Relaxed surfaces of W3Ni2Ir3 (Amm2)

Miller indices refer to the conventional cell with roughly a = 4.3 Å, b = 5.4 Å, c = 9.4 Å. A slab's termination, or an adsorbate's site, needn't be the most stable one. Unless it was free, the lattice is the bulk crystal's, which may come from another functional.

A (001) slab (6 Ir, 4 Ni and 6 W atoms), relaxed in r2SCAN with the first 8 atoms held:
16
Lattice="4.3197 0 0 0 5.4305 0 0 0 22.6413" pbc="T T F"
Ir 2.16 1.362 6.227
Ir 2.16 4.068 6.227
W 0 0 6.909
W 0 2.715 7.067
W 2.16 0 8.584
Ir 2.16 2.715 8.57
Ni 0 1.32 9.29
Ni 0 4.11 9.29
Ir 2.16 1.354 10.87
Ir 2.16 4.076 10.87
W 0 0 11.734
W 0 2.715 11.679
Ir 2.16 0 13.3
W 2.16 2.715 13.345
Ni 0 1.377 13.848
Ni 0 4.053 13.848

A (001) slab (6 Ir, 4 Ni and 6 W atoms), relaxed in r2SCAN with the first 8 atoms held:
16
Lattice="4.3197 0 0 0 5.4305 0 0 0 22.6413" pbc="T T F"
Ni 0 1.392 6.295
Ni 0 4.038 6.295
Ir 2.16 0 6.843
W 2.16 2.715 6.811
W 0 0 8.382
W 0 2.715 8.49
Ir 2.16 1.346 9.29
Ir 2.16 4.084 9.29
Ni 0 1.292 10.868
Ni 0 4.139 10.868
Ir 2.16 2.715 11.547
W 2.16 0 11.614
W 0 2.715 13.069
W 0 0 13.265
Ir 2.16 1.369 13.931
Ir 2.16 4.061 13.931

A (001) slab with H2O added as an adsorbate (2 H, 12 Ir, 8 Ni, 1 O and 12 W atoms), relaxed in r2SCAN with the first 16 atoms held:
35
Lattice="4.3197 5.4305 0 -4.3197 5.4305 0 0 0 22.6413" pbc="T T F"
Ir -2.16 4.068 6.227
Ir 2.16 4.068 6.227
Ir -2.16 6.793 6.227
Ir 2.16 6.793 6.227
W 0 0 6.909
W 0 5.43 6.909
W 0 2.715 7.067
W 0 8.146 7.067
Ir -2.16 2.715 8.57
Ir 2.16 2.715 8.57
W -2.16 5.43 8.584
W 2.16 5.43 8.584
Ni 0 1.32 9.29
Ni 0 4.11 9.29
Ni 0 6.751 9.29
Ni 0 9.541 9.29
Ir -2.16 4.075 10.865
Ir 2.16 4.071 10.874
Ir -2.16 6.79 10.875
Ir 2.159 6.786 10.865
W 0.003 2.715 11.69
W -0.001 5.432 11.712
W -0.003 8.146 11.689
W -0.001 10.859 11.712
W -2.156 2.716 13.345
Ir -2.162 5.445 13.299
Ir 2.157 5.415 13.299
W -2.154 8.146 13.405
Ni -0.036 1.349 13.828
Ni -0.036 4.081 13.829
Ni 0.028 6.773 13.827
Ni 0.027 9.518 13.827
O -2.064 8.134 15.713
H 1.717 3.465 15.976
H -2.552 7.331 15.954

A (001) slab with H2O added as an adsorbate (2 H, 12 Ir, 8 Ni, 1 O and 12 W atoms), relaxed in r2SCAN with the first 16 atoms held:
35
Lattice="4.3197 5.4305 0 -4.3197 5.4305 0 0 0 22.6413" pbc="T T F"
Ir -2.16 4.068 6.227
Ir 2.16 4.068 6.227
Ir -2.16 6.793 6.227
Ir 2.16 6.793 6.227
W 0 0 6.909
W 0 5.43 6.909
W 0 2.715 7.067
W 0 8.146 7.067
Ir -2.16 2.715 8.57
Ir 2.16 2.715 8.57
W -2.16 5.43 8.584
W 2.16 5.43 8.584
Ni 0 1.32 9.29
Ni 0 4.11 9.29
Ni 0 6.751 9.29
Ni 0 9.541 9.29
Ir -2.16 4.076 10.869
Ir 2.16 4.076 10.869
Ir -2.165 6.785 10.87
Ir 2.165 6.785 10.87
W 0 2.703 11.695
W 0 5.431 11.736
W 0 8.143 11.674
W 0 0.018 11.754
Ir -2.145 5.417 13.3
Ir 2.145 5.417 13.3
W -2.148 8.14 13.338
W 2.148 8.14 13.338
Ni 0 9.45 13.837
Ni 0 1.404 13.917
Ni 0 4.066 13.851
Ni 0 6.801 13.859
O 0 1.043 15.988
H -3.547 5.896 16.08
H 3.547 5.896 16.08

A (001) slab with H2O added as an adsorbate (2 H, 12 Ir, 8 Ni, 1 O and 12 W atoms), relaxed in r2SCAN with the first 16 atoms held:
35
Lattice="4.3197 5.4305 0 -4.3197 5.4305 0 0 0 22.6413" pbc="T T F"
Ni 0 1.392 6.295
Ni 0 4.038 6.295
Ni 0 6.823 6.295
Ni 0 9.469 6.295
W -2.16 2.715 6.811
W 2.16 2.715 6.811
Ir -2.16 5.43 6.843
Ir 2.16 5.43 6.843
W 0 0 8.382
W 0 5.43 8.382
W 0 2.715 8.49
W 0 8.146 8.49
Ir -2.16 4.084 9.29
Ir 2.16 4.084 9.29
Ir -2.16 6.777 9.29
Ir 2.16 6.777 9.29
Ni -0.001 1.29 10.862
Ni -0.003 4.127 10.87
Ni -0.001 6.711 10.859
Ni 0.005 9.571 10.868
Ir 2.15 8.142 11.542
W -2.155 5.445 11.627
W 2.157 5.426 11.607
Ir -2.154 8.124 11.565
W -0.011 2.713 13.06
W -0.006 8.134 13.065
W -0.016 10.839 13.25
W -0.003 5.427 13.256
Ir -2.165 4.049 13.923
Ir 2.154 4.083 13.93
Ir 2.17 6.804 13.916
Ir -2.157 6.83 13.988
H 0.716 1.766 16.19
O -2.747 6.742 16.199
H -2.961 5.803 16.313

A (001) slab with NH3 added as an adsorbate (3 H, 12 Ir, 1 N, 8 Ni and 12 W atoms), relaxed in r2SCAN with the first 16 atoms held:
36
Lattice="4.3197 5.4305 0 -4.3197 5.4305 0 0 0 22.6413" pbc="T T F"
Ni 0 1.392 6.295
Ni 0 4.038 6.295
Ni 0 6.823 6.295
Ni 0 9.469 6.295
W -2.16 2.715 6.811
W 2.16 2.715 6.811
Ir -2.16 5.43 6.843
Ir 2.16 5.43 6.843
W 0 0 8.382
W 0 5.43 8.382
W 0 2.715 8.49
W 0 8.146 8.49
Ir -2.16 4.084 9.29
Ir 2.16 4.084 9.29
Ir -2.16 6.777 9.29
Ir 2.16 6.777 9.29
Ni 0 1.282 10.863
Ni -0.002 4.126 10.873
Ni 0.002 6.711 10.862
Ni 0.005 9.559 10.872
Ir 2.161 8.138 11.547
W -2.158 5.443 11.624
W 2.162 5.422 11.602
Ir -2.158 8.115 11.568
W 0.004 2.699 13.07
W -0.002 8.129 13.069
W 0.012 5.41 13.256
W -0.009 10.838 13.256
Ir -2.158 4.043 13.914
Ir 2.161 4.089 13.931
Ir 2.163 6.802 13.918
Ir -2.157 6.843 14.011
N -2.203 6.708 16.173
H -1.529 6.023 16.495
H -3.131 6.425 16.47
H -1.984 7.614 16.573

A (001) slab with NH3 added as an adsorbate (3 H, 12 Ir, 1 N, 8 Ni and 12 W atoms), relaxed in r2SCAN with the first 16 atoms held:
36
Lattice="4.3197 5.4305 0 -4.3197 5.4305 0 0 0 22.6413" pbc="T T F"
Ir -2.16 4.068 6.227
Ir 2.16 4.068 6.227
Ir -2.16 6.793 6.227
Ir 2.16 6.793 6.227
W 0 0 6.909
W 0 5.43 6.909
W 0 2.715 7.067
W 0 8.146 7.067
Ir -2.16 2.715 8.57
Ir 2.16 2.715 8.57
W -2.16 5.43 8.584
W 2.16 5.43 8.584
Ni 0 1.32 9.29
Ni 0 4.11 9.29
Ni 0 6.751 9.29
Ni 0 9.541 9.29
Ir -2.16 4.069 10.873
Ir 2.16 4.074 10.864
Ir -2.16 6.787 10.864
Ir 2.16 6.792 10.873
W -0.005 2.715 11.692
W -4.319 5.43 11.707
W 0.001 5.431 11.707
W 0.005 8.146 11.691
W 2.157 2.715 13.349
Ir -2.158 5.407 13.297
Ir 2.162 5.454 13.297
W -2.155 2.715 13.453
Ni 0.041 1.344 13.825
Ni 0.041 4.087 13.825
Ni -0.042 6.781 13.822
Ni -0.042 9.51 13.822
N -2.13 2.715 15.737
H -1.18 2.715 16.097
H -2.602 3.545 16.082
H 1.718 7.316 16.082
